Relaxed structures: I4mm Pb2ZrTiO6(110) [perovskite (100)] on P-3m1 CaMg2Bi2(0001)

3 cells of Pb2ZrTiO6(110) on 5 of CaMg2Bi2(0001), with [001] along [1-100]; the film is strained by −1.1% and −1.8% in the plane and +1.4% along its normal. The learned potential PET-MAD placed the film on the substrate, for up to three pairs of terminations. DFT then relaxed up to 6 Å on each side of the interface, with the rest of the substrate held and the rest of the film rigid, and the same atoms of each slab alone.

The interface (30 Bi, 15 Ca, 30 Mg, 90 O, 30 Pb, 15 Ti and 15 Zr atoms), relaxed in r2SCAN+rVV10:
225
Lattice="0 8.1997 0 -11.8353 -4.0998 0 0 0 56" pbc="T T F"
Mg -9.469 -2.73 7.467
Mg -7.102 1.37 7.467
Mg -2.368 1.37 7.467
Mg -4.735 5.47 7.467
Mg -0.001 5.47 7.467
Bi -7.1 -1.364 8.086
Bi -9.467 2.736 8.086
Bi -4.733 2.736 8.086
Bi 0.001 2.736 8.086
Bi -2.366 6.836 8.086
Ca -11.83 -4.098 10.055
Ca -9.463 0.002 10.055
Ca -4.729 0.002 10.055
Ca -7.096 4.101 10.055
Ca -2.362 4.101 10.055
Bi -9.468 -2.733 11.915
Bi -7.101 1.367 11.915
Bi -2.367 1.367 11.915
Bi -4.734 5.467 11.915
Bi 0 5.466 11.915
Mg -7.101 -1.367 12.908
Mg -9.468 2.733 12.908
Mg -4.734 2.733 12.908
Mg 0 2.733 12.908
Mg -2.367 6.833 12.908
Mg -9.468 -2.733 14.877
Mg -7.101 1.367 14.877
Mg -2.367 1.367 14.877
Mg -4.734 5.467 14.877
Mg 0 5.466 14.877
Bi -7.101 -1.367 15.87
Bi -9.468 2.733 15.87
Bi -4.734 2.733 15.87
Bi 0 2.733 15.87
Bi -2.367 6.833 15.87
Ca -9.468 0 17.718
Ca -4.734 0 17.718
Ca 0 0 17.718
Ca -7.101 4.1 17.718
Ca -2.367 4.1 17.718
Bi -9.468 -2.733 19.565
Bi -7.101 1.367 19.565
Bi -2.367 1.367 19.565
Bi -4.734 5.467 19.565
Bi 0 5.466 19.565
Mg -7.101 -1.367 20.558
Mg -9.468 2.733 20.558
Mg -4.734 2.733 20.558
Mg 0 2.733 20.558
Mg -2.367 6.833 20.558
Mg -9.468 -2.733 22.528
Mg -7.101 1.367 22.528
Mg -2.367 1.367 22.528
Mg -4.734 5.467 22.528
Mg 0 5.466 22.528
Bi -7.091 -1.373 23.548
Bi -9.463 2.742 23.508
Bi -4.738 2.722 23.526
Bi -0.015 2.737 23.527
Bi -2.369 6.822 23.524
Ca -9.467 -0.003 25.318
Ca -0.024 0.022 25.335
Ca -4.685 -0.034 25.402
Ca -7.086 4.108 25.391
Ca -2.429 4.091 25.408
Bi -11.752 1.44 27.01
Bi -7.14 1.446 27.114
Bi -9.578 -2.779 27.318
Bi -2.412 1.285 27.296
Bi -4.679 5.401 27.357
Mg -7.118 -1.314 27.895
Mg -0.141 2.98 27.973
Mg -9.567 2.692 28.479
Mg -4.781 2.658 28.512
Mg -1.271 7.227 28.988
O -7.202 -1.043 29.903
O -11.178 3.255 29.859
O -11.352 -0.826 29.955
O -3.132 -0.815 30.13
Zr -7.202 0.951 30.118
O -5.151 1.303 30.095
O -9.309 1.356 30.056
O -3.376 3.177 30.127
Zr -3.358 5.149 30.144
Zr -11 -2.991 30.237
Ti -11.222 0.996 30.223
O -1.284 5.52 30.181
Ti -3.157 0.998 30.266
O -7.192 3.319 30.383
O -1.272 1.11 30.479
Ti -7.183 5.15 30.457
O -9.077 -2.953 30.746
O -5.296 5.283 30.752
O -11.195 1.242 32.125
Pb -5.203 2.901 32.073
O -7.243 1.148 32.222
O -3.308 1.296 32.2
Pb -1.262 2.844 32.241
Pb -9.049 2.854 32.215
O -11.166 -2.725 32.331
O -3.163 5.409 32.314
O -7.2 5.599 32.324
Pb -1.352 6.978 32.324
Pb -9.158 -1.184 32.434
Pb -5.152 -1.192 32.357
O -7.298 3.167 34.199
Ti -11.144 -3.055 34.284
O -9.236 -2.737 34.295
O -11.21 -0.899 34.324
O -3.3 -0.904 34.293
Ti -7.173 1.037 34.28
Zr -11.131 1.054 34.282
Zr -3.264 1.063 34.293
O -9.114 1.273 34.284
O -5.313 1.327 34.331
O -1.232 1.3 34.273
O -11.129 3.321 34.29
O -3.237 3.313 34.319
Zr -7.173 5.118 34.332
Ti -3.224 5.13 34.278
O -5.154 5.407 34.272
O -1.338 5.458 34.338
O -7.205 -0.785 34.37
O -11.199 -2.816 36.265
Pb -5.109 -1.186 36.29
O -7.254 1.284 36.265
Pb -9.054 2.914 36.29
Pb -1.163 2.914 36.29
O -3.309 5.384 36.265
Pb -9.047 -1.185 36.358
O -11.189 1.288 36.374
O -3.299 1.288 36.374
Pb -5.102 2.915 36.358
O -7.244 5.388 36.374
Pb -1.157 7.014 36.358
Zr -11.125 -3.051 38.359
O -9.121 -2.777 38.351
O -7.285 -0.913 38.355
O -11.205 -0.783 38.356
O -3.315 -0.783 38.356
Zr -7.18 1.048 38.359
Ti -11.111 1.055 38.36
Ti -3.221 1.055 38.36
O -9.249 1.317 38.361
O -5.176 1.323 38.351
O -1.359 1.317 38.361
O -11.23 3.187 38.355
O -3.34 3.187 38.355
O -7.26 3.317 38.356
Zr -3.235 5.148 38.359
Ti -7.166 5.155 38.36
O -5.304 5.417 38.361
O -1.231 5.423 38.351
O -11.199 1.284 40.339
O -3.309 1.284 40.339
O -7.254 5.384 40.339
O -11.189 -2.812 40.448
Pb -9.054 -1.186 40.364
Pb -5.102 -1.185 40.432
O -7.244 1.288 40.448
Pb -9.047 2.915 40.432
Pb -5.109 2.914 40.364
Pb -1.157 2.915 40.432
O -3.299 5.388 40.448
Pb -1.163 7.014 40.364
Ti -11.111 -3.045 42.434
O -9.249 -2.783 42.435
O -11.23 -0.913 42.429
O -3.34 -0.913 42.429
O -7.26 -0.783 42.43
Zr -11.125 1.048 42.433
Zr -3.235 1.048 42.433
Ti -7.166 1.055 42.434
O -9.121 1.323 42.425
O -5.304 1.317 42.435
O -1.231 1.323 42.425
O -7.285 3.187 42.429
O -11.205 3.317 42.43
O -3.315 3.317 42.43
Zr -7.18 5.148 42.433
Ti -3.221 5.155 42.434
O -5.176 5.423 42.425
O -1.359 5.417 42.435
O -11.225 -2.846 44.415
Pb -5.159 -1.154 44.384
Pb -8.988 -1.088 44.441
O -7.28 1.254 44.415
Pb -9.104 2.946 44.384
Pb -1.213 2.946 44.384
Pb -5.043 3.012 44.441
O -3.335 5.354 44.415
Pb -1.098 7.112 44.441
O -11.159 1.333 44.531
O -3.269 1.333 44.531
O -7.214 5.433 44.531
O -9.216 1.744 46.429
O -1.326 1.744 46.429
O -5.271 5.844 46.429
Zr -11.081 -2.982 46.515
O -7.663 -0.852 46.463
Zr -7.136 1.118 46.515
O -11.608 3.248 46.463
O -3.718 3.248 46.463
Zr -3.19 5.218 46.515
O -10.756 -0.774 46.629
O -2.865 -0.774 46.629
O -5.127 0.909 46.615
Ti -11.086 1.052 46.57
Ti -3.196 1.052 46.57
O -6.811 3.326 46.629
O -9.072 5.008 46.615
O -1.182 5.008 46.615
Ti -7.141 5.151 46.57
O -10.972 1.474 48.401
O -3.081 1.474 48.401
O -7.026 5.574 48.401
O -11.565 -3.076 48.522
Pb -5.133 -1.318 48.516
Pb -8.817 -1.026 48.455
O -7.62 1.024 48.522
Pb -9.078 2.782 48.516
Pb -1.188 2.782 48.516
Pb -4.872 3.074 48.455
O -3.675 5.124 48.522
Pb -0.927 7.174 48.455

The strained slab of I4mm Pb2ZrTiO6(110) [perovskite (100)] alone (90 O, 30 Pb, 15 Ti and 15 Zr atoms), relaxed in r2SCAN+rVV10:
150
Lattice="0 8.1997 0 -11.8353 -4.0998 0 0 0 32" pbc="T T F"
O -9.072 -3.075 6.747
O -7.207 -1.019 6.789
O -9.253 1.241 6.806
O -5.153 1.251 6.795
O -5.338 5.13 6.835
O -11.187 -0.824 6.942
O -3.22 -0.824 6.907
Zr -11.067 -2.945 7.033
Zr -7.201 0.997 7.023
O -1.348 1.193 6.993
Zr -3.318 5.263 7.034
O -1.222 5.286 6.962
Ti -11.1 1.045 7.109
Ti -3.305 1.033 7.112
O -11.192 3.172 7.053
O -7.206 3.186 7.147
O -3.227 3.175 7.069
Ti -7.222 5.359 7.101
Pb -5.286 3.131 8.522
Pb -9.096 3.115 8.569
Pb -1.337 3.114 8.572
Pb -1.198 7.215 8.579
O -11.111 1.146 8.91
O -3.34 1.104 8.914
O -7.27 5.37 8.929
O -11.04 -2.894 8.997
O -7.202 1.042 8.98
O -3.311 5.34 8.998
Pb -9.206 -0.976 9.345
Pb -5.183 -1.034 9.307
Ti -11.158 -3.076 11.023
O -11.222 -0.908 10.987
O -3.476 -0.895 11.018
O -7.106 -0.823 10.991
Zr -11.163 1.083 11.025
O -9.115 1.057 11.027
Ti -7.172 1.088 11.027
Zr -3.23 1.103 11.019
O -1.207 1.17 11.032
O -7.365 3.118 10.993
Zr -7.196 5.077 11.044
Ti -3.209 5.127 11.025
O -5.185 5.313 10.996
O -9.228 -2.679 11.059
O -5.306 1.315 11.064
O -11.04 3.304 11.063
O -3.184 3.305 11.054
O -1.376 5.487 11.053
O -11.203 -2.829 12.988
Pb -5.113 -1.199 13.013
O -7.258 1.271 12.988
Pb -9.058 2.901 13.013
Pb -1.168 2.901 13.013
O -3.313 5.371 12.988
Pb -9.051 -1.198 13.081
O -11.193 1.275 13.097
O -3.303 1.275 13.097
Pb -5.106 2.901 13.081
O -7.248 5.375 13.097
Pb -1.161 7.001 13.081
Zr -11.129 -3.065 15.082
O -9.125 -2.79 15.074
O -7.289 -0.926 15.078
O -11.209 -0.797 15.079
O -3.319 -0.797 15.079
Ti -11.115 1.042 15.083
Zr -7.184 1.035 15.082
Ti -3.225 1.042 15.083
O -9.254 1.303 15.084
O -5.18 1.31 15.074
O -1.363 1.303 15.084
O -11.234 3.174 15.078
O -3.344 3.174 15.078
O -7.264 3.303 15.079
Ti -7.17 5.142 15.083
Zr -3.239 5.135 15.082
O -5.309 5.403 15.084
O -1.235 5.41 15.074
Pb -9.058 -1.199 17.087
O -11.203 1.271 17.062
O -3.313 1.271 17.062
Pb -5.113 2.901 17.087
O -7.258 5.371 17.062
Pb -1.168 7 17.087
O -11.193 -2.825 17.171
Pb -5.106 -1.198 17.155
O -7.248 1.275 17.171
Pb -9.051 2.901 17.155
Pb -1.161 2.901 17.155
O -3.303 5.375 17.171
O -9.125 1.31 19.148
O -1.235 1.31 19.148
O -5.18 5.41 19.148
Ti -11.115 -3.058 19.157
O -9.254 -2.796 19.158
O -11.234 -0.926 19.152
O -3.344 -0.926 19.152
O -7.264 -0.797 19.153
Zr -11.129 1.035 19.156
Ti -7.17 1.042 19.157
Zr -3.239 1.035 19.156
O -5.309 1.303 19.158
O -7.289 3.174 19.152
O -11.209 3.303 19.153
O -3.319 3.303 19.153
Zr -7.184 5.135 19.156
Ti -3.225 5.142 19.157
O -1.363 5.403 19.158
O -11.229 -2.859 21.138
Pb -5.163 -1.167 21.107
O -7.284 1.241 21.138
Pb -9.108 2.932 21.107
Pb -1.218 2.932 21.107
O -3.339 5.341 21.138
Pb -8.992 -1.101 21.164
Pb -5.047 2.999 21.164
Pb -1.102 7.099 21.164
O -11.164 1.32 21.253
O -3.273 1.32 21.253
O -7.218 5.42 21.253
Zr -11.085 -2.995 23.238
O -7.667 -0.865 23.186
Zr -7.14 1.105 23.238
O -9.221 1.731 23.152
O -1.33 1.73 23.152
O -11.612 3.235 23.186
O -3.722 3.235 23.186
Zr -3.195 5.205 23.238
O -5.276 5.83 23.152
O -5.131 0.895 23.338
Ti -11.09 1.038 23.293
Ti -3.2 1.038 23.293
O -9.077 4.995 23.338
O -1.186 4.995 23.338
Ti -7.145 5.138 23.293
O -10.76 -0.787 23.352
O -2.87 -0.787 23.352
O -6.815 3.313 23.352
O -10.976 1.461 25.124
O -3.085 1.461 25.124
O -7.03 5.561 25.124
O -11.569 -3.089 25.245
Pb -5.137 -1.331 25.239
Pb -8.821 -1.039 25.178
O -7.624 1.011 25.245
Pb -9.082 2.769 25.239
Pb -1.192 2.769 25.239
Pb -4.876 3.061 25.178
O -3.679 5.111 25.245
Pb -0.931 7.161 25.178

The interface (30 Bi, 15 Ca, 30 Mg, 90 O, 30 Pb, 15 Ti and 15 Zr atoms), relaxed in r2SCAN+rVV10:
225
Lattice="0 8.1997 0 -11.8353 -4.0998 0 0 0 56" pbc="T T F"
Mg -9.469 -2.73 7.28
Mg -7.102 1.37 7.28
Mg -2.368 1.37 7.28
Mg -4.735 5.47 7.28
Mg -0.001 5.47 7.28
Bi -7.1 -1.364 7.899
Bi -9.467 2.736 7.899
Bi -4.733 2.736 7.899
Bi 0.001 2.736 7.899
Bi -2.366 6.836 7.899
Ca -11.83 -4.098 9.868
Ca -9.463 0.002 9.868
Ca -4.729 0.002 9.868
Ca -7.096 4.101 9.868
Ca -2.362 4.101 9.868
Bi -9.468 -2.733 11.727
Bi -7.101 1.367 11.727
Bi -2.367 1.367 11.727
Bi -4.734 5.467 11.727
Bi 0 5.466 11.727
Mg -7.101 -1.367 12.72
Mg -9.468 2.733 12.72
Mg -4.734 2.733 12.72
Mg 0 2.733 12.72
Mg -2.367 6.833 12.72
Mg -9.468 -2.733 14.69
Mg -7.101 1.367 14.69
Mg -2.367 1.367 14.69
Mg -4.734 5.467 14.69
Mg 0 5.466 14.69
Bi -7.101 -1.367 15.683
Bi -9.468 2.733 15.683
Bi -4.734 2.733 15.683
Bi 0 2.733 15.683
Bi -2.367 6.833 15.683
Ca -9.468 0 17.53
Ca -4.734 0 17.53
Ca 0 0 17.53
Ca -7.101 4.1 17.53
Ca -2.367 4.1 17.53
Bi -9.468 -2.733 19.378
Bi -7.101 1.367 19.378
Bi -2.367 1.367 19.378
Bi -4.734 5.467 19.378
Bi 0 5.466 19.378
Mg -7.101 -1.367 20.371
Mg -9.468 2.733 20.371
Mg -4.734 2.733 20.371
Mg 0 2.733 20.371
Mg -2.367 6.833 20.371
Mg -9.468 -2.733 22.34
Mg -7.101 1.367 22.34
Mg -2.367 1.367 22.34
Mg -4.734 5.467 22.34
Mg 0 5.466 22.34
Bi -7.107 -1.38 23.311
Bi -4.74 2.749 23.349
Bi -0.004 2.723 23.349
Bi -2.351 6.825 23.328
Bi -9.478 2.747 23.368
Ca -4.741 -0.031 25.029
Ca -9.418 -0.029 25.083
Ca -2.317 4.122 25.21
Ca -0.087 0.001 25.284
Ca -7.16 4.174 25.265
Bi -4.685 5.467 26.868
Bi -9.733 -2.633 27.099
Bi -2.614 1.268 27.136
Bi -7.006 1.397 27.116
Bi -11.523 1.375 27.151
Mg -0.501 2.918 28.313
Mg -9.041 3.094 28.338
Mg -4.99 -0.4 28.382
Mg -4.726 3.129 28.413
Mg -8.802 -0.42 28.542
Pb -2.056 6.624 28.683
O -0.846 2.923 30.243
O -5.189 -0.681 30.268
O -4.656 2.935 30.346
O -9.086 3.109 30.281
O -8.512 -0.799 30.401
Pb -10.714 -2.943 30.542
Pb -2.744 1.436 30.524
Pb -6.826 5.662 30.489
O -0.465 7.438 30.504
Pb -10.864 1.517 30.576
Pb -6.646 1.365 30.65
O -8.893 -2.881 32.237
O -6.654 3.362 32.229
Zr -4.708 -0.814 32.325
Ti -4.718 3.411 32.294
Zr -0.818 3.403 32.307
O -4.629 5.215 32.256
O -0.945 5.363 32.339
O -6.798 -1.228 32.432
O -10.6 -0.812 32.393
Ti -8.707 -0.73 32.37
O -2.707 -0.724 32.405
O -5.034 1.186 32.434
O -2.84 2.935 32.414
Zr -8.688 3.331 32.398
Ti -0.827 7.459 32.387
O -8.502 1.11 32.455
O -0.623 1.125 32.486
O -10.714 2.974 32.574
O -8.707 -1.012 34.342
O -4.796 3.171 34.307
Pb -10.642 -2.577 34.386
O -4.793 -0.972 34.442
Pb -6.563 1.455 34.419
Pb -2.684 1.515 34.426
O -0.84 3.174 34.439
Pb -2.675 5.596 34.405
O -0.859 7.183 34.383
Pb -10.606 1.501 34.479
O -8.672 3.182 34.461
Pb -6.662 5.589 34.475
O -8.75 -2.985 36.422
O -10.74 -0.985 36.427
O -6.666 -0.992 36.417
O -2.85 -0.985 36.427
Zr -8.67 -0.717 36.425
Ti -4.712 -0.724 36.426
O -4.805 1.115 36.422
O -8.775 1.245 36.421
O -0.885 1.245 36.421
O -10.611 3.108 36.417
O -6.795 3.115 36.427
O -2.721 3.108 36.417
Ti -8.657 3.376 36.426
Zr -4.725 3.383 36.425
Ti -0.766 3.376 36.426
O -0.86 5.215 36.422
O -4.83 5.345 36.421
Zr -0.78 7.483 36.425
O -4.799 -0.952 38.405
Pb -10.544 1.518 38.43
Pb -2.654 1.518 38.43
O -8.744 3.147 38.405
O -0.854 3.147 38.405
Pb -6.599 5.617 38.43
Pb -10.537 -2.583 38.498
O -8.735 -0.956 38.514
Pb -6.592 1.517 38.498
O -4.79 3.144 38.514
Pb -2.647 5.617 38.498
O -0.844 7.243 38.514
O -8.775 -2.855 40.495
O -10.611 -0.992 40.491
O -6.795 -0.985 40.501
Ti -8.657 -0.723 40.5
Zr -4.725 -0.717 40.499
O -8.75 1.115 40.496
O -0.86 1.115 40.496
O -4.83 1.245 40.495
O -10.74 3.115 40.501
O -6.666 3.108 40.491
O -2.85 3.115 40.501
Zr -8.67 3.383 40.499
Ti -4.712 3.376 40.5
Zr -0.78 3.383 40.499
O -4.805 5.215 40.496
O -0.885 5.345 40.495
O -2.721 7.208 40.491
Ti -0.766 7.476 40.5
Pb -10.544 -2.582 42.504
O -8.744 -0.952 42.479
Pb -6.599 1.518 42.504
O -4.799 3.147 42.479
Pb -2.654 5.617 42.504
O -0.854 7.247 42.479
O -4.79 -0.956 42.588
Pb -10.537 1.517 42.573
Pb -2.647 1.517 42.573
O -8.735 3.144 42.588
O -0.844 3.143 42.588
Pb -6.592 5.617 42.573
O -10.742 -1.105 44.546
O -6.654 -0.831 44.545
Zr -8.681 -0.733 44.539
Ti -4.705 -0.702 44.542
O -4.608 1.117 44.539
O -6.797 2.995 44.546
O -10.599 3.269 44.545
O -2.709 3.269 44.545
Ti -8.651 3.398 44.542
Zr -4.736 3.367 44.539
Ti -0.76 3.398 44.542
O -8.553 5.217 44.539
O -0.663 5.217 44.539
O -2.852 7.095 44.546
Zr -0.791 7.467 44.539
O -8.922 1.234 44.594
O -1.032 1.234 44.594
O -4.978 5.333 44.594
O -8.691 -0.89 46.633
O -4.794 -0.874 46.58
Pb -10.52 1.441 46.589
Pb -2.63 1.441 46.589
O -8.739 3.226 46.58
O -4.746 3.21 46.633
O -0.849 3.226 46.58
Pb -6.575 5.541 46.589
O -0.801 7.31 46.633
Pb -10.601 -2.696 46.895
Pb -6.656 1.404 46.895
Pb -2.711 5.504 46.895
Ti -8.652 -0.728 48.447
Ti -4.706 3.372 48.447
Ti -0.761 7.472 48.447
O -8.675 1.149 48.501
O -0.785 1.149 48.501
O -4.73 5.249 48.501
O -8.727 -2.824 48.551
Zr -4.724 -0.71 48.554
O -4.782 1.276 48.551
Zr -8.669 3.39 48.554
Zr -0.779 3.39 48.554
O -0.837 5.376 48.551
O -10.576 -0.887 48.686
O -6.792 -0.864 48.734
O -2.685 -0.887 48.686
O -10.737 3.236 48.734
O -6.63 3.213 48.686
O -2.847 3.236 48.734

The strained slab of I4mm Pb2ZrTiO6(110) [perovskite (100)] alone (90 O, 30 Pb, 15 Ti and 15 Zr atoms), relaxed in r2SCAN+rVV10:
150
Lattice="0 8.1997 0 -11.8353 -4.0998 0 0 0 32" pbc="T T F"
O -5.188 -0.673 6.806
Pb -10.576 1.663 6.82
Pb -2.686 1.664 6.82
O -9.133 3.427 6.807
O -1.242 3.427 6.806
Pb -6.631 5.763 6.82
Pb -10.329 -2.72 6.88
O -8.527 -1.13 6.93
Pb -6.384 1.38 6.88
O -4.582 2.97 6.93
Pb -2.439 5.481 6.88
O -0.636 7.07 6.93
O -10.569 -0.55 8.709
O -2.678 -0.55 8.708
O -8.299 1.128 8.692
O -0.408 1.128 8.692
O -6.623 3.55 8.709
O -4.354 5.228 8.692
Zr -4.687 -0.761 8.808
Ti -8.634 -0.711 8.76
Zr -8.632 3.339 8.808
Zr -0.742 3.339 8.808
Ti -4.689 3.389 8.76
Ti -0.744 7.489 8.761
O -9.145 -2.887 8.864
O -6.766 -1.374 8.908
O -5.2 1.213 8.864
O -10.711 2.726 8.908
O -2.821 2.726 8.909
O -1.255 5.313 8.864
O -8.72 -0.97 10.791
O -4.774 3.129 10.791
O -0.83 7.23 10.791
Pb -10.504 -2.66 10.88
O -4.817 -0.911 10.908
Pb -6.559 1.439 10.88
Pb -10.597 1.496 10.941
Pb -2.707 1.495 10.942
O -8.762 3.188 10.908
O -0.872 3.189 10.908
Pb -2.614 5.539 10.881
Pb -6.653 5.595 10.941
O -8.757 -2.97 12.888
O -10.746 -0.97 12.893
O -6.673 -0.976 12.883
O -2.856 -0.97 12.893
Zr -8.677 -0.702 12.891
Ti -4.718 -0.708 12.893
O -4.812 1.13 12.888
O -8.782 1.26 12.887
O -0.892 1.26 12.887
O -10.618 3.124 12.883
O -6.801 3.13 12.893
O -2.728 3.124 12.883
Ti -8.663 3.392 12.893
Zr -4.732 3.398 12.891
Ti -0.773 3.392 12.893
O -0.867 5.23 12.888
O -4.837 5.36 12.887
Zr -0.787 7.498 12.891
O -4.806 -0.937 14.871
Pb -10.551 1.533 14.896
Pb -2.661 1.533 14.896
O -8.751 3.163 14.871
O -0.861 3.163 14.871
Pb -6.606 5.633 14.896
Pb -10.544 -2.568 14.965
O -8.741 -0.941 14.98
Pb -6.599 1.532 14.965
O -4.796 3.159 14.98
Pb -2.654 5.632 14.965
O -0.851 7.259 14.98
O -8.782 -2.84 16.961
O -10.618 -0.976 16.957
O -6.801 -0.97 16.967
Ti -8.663 -0.708 16.967
Zr -4.732 -0.702 16.965
O -8.757 1.13 16.962
O -0.867 1.13 16.962
O -4.837 1.26 16.961
O -10.746 3.13 16.967
O -6.673 3.123 16.957
O -2.856 3.13 16.967
Zr -8.677 3.398 16.965
Ti -4.718 3.392 16.967
Zr -0.787 3.398 16.965
O -4.812 5.23 16.962
O -0.892 5.36 16.961
O -2.728 7.223 16.957
Ti -0.773 7.491 16.967
O -8.751 -0.937 18.946
O -4.806 3.162 18.946
O -0.861 7.262 18.946
Pb -10.551 -2.567 18.971
Pb -10.544 1.532 19.039
Pb -6.606 1.533 18.971
Pb -2.654 1.532 19.039
Pb -6.599 5.632 19.039
Pb -2.661 5.633 18.971
O -4.796 -0.941 19.054
O -8.741 3.159 19.054
O -0.851 3.159 19.054
O -10.749 -1.09 21.012
O -6.66 -0.816 21.012
Zr -8.688 -0.717 21.005
Ti -4.712 -0.687 21.009
O -4.614 1.132 21.006
O -6.804 3.01 21.012
O -10.605 3.284 21.012
O -2.715 3.284 21.012
Ti -8.657 3.413 21.009
Zr -4.743 3.382 21.005
Ti -0.767 3.413 21.009
O -8.56 5.232 21.006
O -0.669 5.232 21.006
O -2.859 7.11 21.012
Zr -0.798 7.482 21.005
O -8.929 1.249 21.061
O -1.039 1.249 21.061
O -4.984 5.349 21.061
O -4.8 -0.859 23.047
O -8.745 3.241 23.047
O -0.855 3.241 23.047
O -8.698 -0.874 23.1
Pb -10.527 1.456 23.055
Pb -2.637 1.456 23.055
O -4.753 3.225 23.1
Pb -6.582 5.556 23.055
O -0.808 7.325 23.1
Pb -10.607 -2.681 23.361
Pb -6.662 1.419 23.361
Pb -2.717 5.519 23.361
Ti -8.658 -0.713 24.913
Ti -4.713 3.387 24.913
Ti -0.768 7.487 24.913
O -8.733 -2.808 25.018
Zr -4.731 -0.695 25.02
O -8.682 1.164 24.967
O -0.792 1.164 24.967
O -4.788 1.292 25.018
Zr -8.676 3.405 25.02
Zr -0.786 3.405 25.02
O -4.737 5.264 24.967
O -0.843 5.391 25.018
O -10.582 -0.872 25.152
O -2.692 -0.872 25.152
O -6.799 -0.849 25.2
O -6.637 3.228 25.152
O -10.744 3.251 25.2
O -2.854 3.251 25.2
